Relaxed structures: Ti10Sn7

Films of Ti10Sn7 were cut with (10-10), (11-20) or (10-11) faces. Each has the bulk's composition, and bare surfaces. The in-plane lattice was held at the bulk's, and all atoms relaxed.

The (10-10) surface of Ti10Sn7 (P-31m), 14.1 Å film, relaxed in r2SCAN:
34
Lattice="8.1948 0 0 0 5.5805 0 0 0 25.4737" pbc="T T F"
Sn 5.731 1.353 6.345
Sn 2.464 4.228 6.345
Ti 0 0 6.948
Ti 0 2.79 7.004
Ti 2.866 1.488 7.091
Ti 5.329 4.093 7.091
Sn 4.097 0 9.015
Sn 1.002 1.352 9.234
Ti 6.361 1.485 9.232
Ti 1.834 4.096 9.232
Sn 7.193 4.228 9.234
Ti 3.05 1.449 11.104
Ti 5.144 4.131 11.104
Ti 0 2.79 11.546
Ti 0 0 11.561
Sn 5.696 1.385 11.952
Sn 2.499 4.195 11.952
Sn 1.598 1.385 13.522
Sn 6.597 4.195 13.522
Ti 4.097 0 13.913
Ti 4.097 2.79 13.928
Ti 7.148 1.449 14.37
Ti 1.047 4.131 14.37
Sn 5.099 1.352 16.24
Ti 2.263 1.485 16.242
Ti 5.932 4.096 16.242
Sn 3.096 4.228 16.24
Sn 0 0 16.459
Ti 6.963 1.488 18.382
Ti 1.232 4.093 18.382
Ti 4.097 0 18.526
Ti 4.097 2.79 18.47
Sn 1.633 1.353 19.129
Sn 6.562 4.228 19.129

The (10-10) surface of Ti10Sn7 (P-31m), 14.1 Å film, relaxed in PBEsol:
34
Lattice="8.1269 0 0 0 5.532 0 0 0 25.4737" pbc="T T F"
Sn 5.673 1.251 6.408
Sn 2.454 4.281 6.408
Ti 0 0 6.993
Ti 0 2.766 7.068
Ti 2.873 1.609 7.225
Ti 5.254 3.923 7.225
Sn 4.063 0 9.049
Ti 6.285 1.514 9.25
Ti 1.842 4.018 9.25
Sn 0.977 1.318 9.282
Sn 7.15 4.214 9.282
Ti 3.032 1.46 11.106
Ti 5.095 4.072 11.106
Ti 0 0 11.591
Ti 0 2.766 11.57
Sn 5.652 1.365 11.954
Sn 2.475 4.167 11.954
Sn 1.589 1.365 13.52
Sn 6.538 4.167 13.52
Ti 4.063 0 13.882
Ti 4.063 2.766 13.903
Ti 7.095 1.46 14.368
Ti 1.032 4.072 14.368
Sn 5.04 1.318 16.192
Ti 2.222 1.514 16.224
Ti 5.905 4.018 16.224
Sn 3.087 4.214 16.192
Sn 0 0 16.424
Ti 6.937 1.609 18.248
Ti 1.19 3.923 18.248
Ti 4.063 2.766 18.406
Ti 4.063 0 18.48
Sn 1.609 1.251 19.065
Sn 6.517 4.281 19.065

The (11-20) surface of Ti10Sn7 (P-31m), 8.1 Å film, relaxed in r2SCAN:
34
Lattice="5.5805 0 0 0 14.1938 0 0 0 20.8031" pbc="T T F"
Sn 4.323 4.118 6.64
Sn 4.323 10.076 6.64
Ti 1.44 0 6.891
Ti 1.477 4.674 7.264
Ti 1.477 9.52 7.264
Sn 4.225 0 7.361
Sn 5.572 7.097 7.603
Ti 2.793 2.356 8.375
Ti 2.793 11.838 8.375
Ti 0.117 2.268 8.452
Ti 0.117 11.926 8.452
Ti 4.192 5.151 9.315
Ti 4.192 9.043 9.315
Sn 1.575 0 9.585
Sn 1.402 4.359 9.956
Sn 1.402 9.834 9.956
Ti 4.384 0 10.431
Ti 1.197 7.097 10.372
Sn 4.179 2.737 10.847
Sn 4.179 11.456 10.847
Sn 4.005 7.097 11.218
Ti 1.388 1.946 11.489
Ti 1.388 12.248 11.489
Ti 2.787 4.741 12.428
Ti 5.464 4.829 12.351
Ti 5.464 9.365 12.351
Ti 2.787 9.453 12.428
Sn 0.009 0 13.2
Sn 1.355 7.097 13.442
Ti 4.103 2.423 13.539
Ti 4.103 11.771 13.539
Ti 4.14 7.097 13.912
Sn 1.257 2.979 14.163
Sn 1.257 11.215 14.163

The (11-20) surface of Ti10Sn7 (P-31m), 8.1 Å film, relaxed in PBEsol:
34
Lattice="5.532 0 0 0 14.0762 0 0 0 20.8031" pbc="T T F"
Sn 4.315 4.119 6.68
Sn 4.315 9.958 6.68
Ti 1.419 0 6.877
Ti 1.518 4.687 7.328
Ti 1.518 9.389 7.328
Sn 4.181 0 7.452
Sn 5.456 7.038 7.603
Ti 0.132 2.255 8.43
Ti 2.773 2.361 8.38
Ti 2.773 11.716 8.38
Ti 0.132 11.821 8.43
Ti 4.095 5.137 9.33
Ti 4.095 8.939 9.33
Sn 1.55 0 9.556
Sn 1.355 4.314 9.984
Sn 1.355 9.763 9.984
Ti 1.209 7.038 10.285
Ti 4.323 0 10.518
Sn 4.177 2.725 10.819
Sn 4.177 11.352 10.819
Sn 3.982 7.038 11.247
Ti 1.437 1.901 11.473
Ti 1.437 12.175 11.473
Ti 2.759 4.678 12.423
Ti 5.4 4.783 12.373
Ti 5.4 9.293 12.373
Ti 2.759 9.399 12.423
Sn 0.076 0 13.201
Sn 1.351 7.038 13.352
Ti 4.014 2.351 13.475
Ti 4.014 11.725 13.475
Ti 4.113 7.038 13.926
Sn 1.217 2.92 14.123
Sn 1.217 11.157 14.123

The (10-11) surface of Ti10Sn7 (P-31m), 8.7 Å film, relaxed in r2SCAN:
34
Lattice="9.9145 0.0006 0 -3.3871 7.462 0 0 0 21.3293" pbc="T T F"
Ti 8.879 0.281 6.772
Sn 5.824 5.019 6.973
Ti 3.198 5.894 7.146
Sn 0.213 5.714 7.241
Sn 3.169 1.288 7.601
Ti 1.294 3.213 7.709
Sn 6.578 1.249 7.841
Ti 8.13 3.672 7.799
Ti -2.135 6.853 8.495
Sn -0.355 1.599 9.178
Ti 4.771 6.572 9.225
Ti 4.786 2.954 9.262
Ti 1.415 7.384 9.543
Sn 2.628 4.745 9.637
Ti -0.245 4.403 9.886
Sn 6.845 4.796 10.172
Ti 2.244 2.155 10.525
Ti 7.174 2.12 10.804
Sn -0.814 6.941 11.157
Ti 6.276 7.334 11.444
Sn 3.403 6.992 11.693
Ti 4.616 4.353 11.786
Ti 4.632 1.321 12.067
Ti 1.26 5.165 12.104
Sn -0.142 2.675 12.151
Ti -1.748 4.883 12.834
Ti 1.288 0.603 13.53
Sn 2.84 3.026 13.489
Ti 8.124 1.062 13.621
Sn 6.249 2.987 13.728
Sn 5.818 6.023 14.088
Ti 2.833 5.844 14.184
Sn 0.207 6.718 14.356
Ti 0.54 3.994 14.557

The (10-11) surface of Ti10Sn7 (P-31m), 8.7 Å film, relaxed in PBEsol:
34
Lattice="9.8311 0 0 -3.3591 7.4002 0 0 0 21.3293" pbc="T T F"
Ti 8.825 0.258 6.811
Sn 5.778 4.943 7.023
Ti 3.185 5.855 7.181
Sn 0.22 5.688 7.273
Sn 3.153 1.282 7.623
Ti 1.276 3.189 7.724
Ti 8.086 3.642 7.824
Sn 6.526 1.253 7.863
Ti -2.129 6.802 8.503
Sn -0.352 1.588 9.2
Ti 4.734 6.514 9.232
Ti 4.742 2.945 9.265
Sn 2.597 4.71 9.645
Ti 1.409 7.329 9.564
Ti -0.24 4.37 9.89
Sn 6.794 4.754 10.181
Ti 2.236 2.14 10.522
Ti 7.103 2.098 10.808
Sn -0.815 6.885 11.148
Ti 6.219 7.269 11.44
Sn 3.382 6.929 11.684
Ti 4.57 4.31 11.765
Ti 4.596 1.294 12.064
Sn -0.141 2.651 12.129
Ti 1.246 5.125 12.097
Ti -1.723 4.837 12.827
Ti 1.253 0.597 13.505
Sn 2.812 2.986 13.466
Ti 8.062 1.05 13.606
Sn 6.185 2.957 13.707
Ti 2.795 5.784 14.148
Sn 5.76 5.952 14.056
Sn 0.202 6.696 14.307
Ti 0.514 3.981 14.519
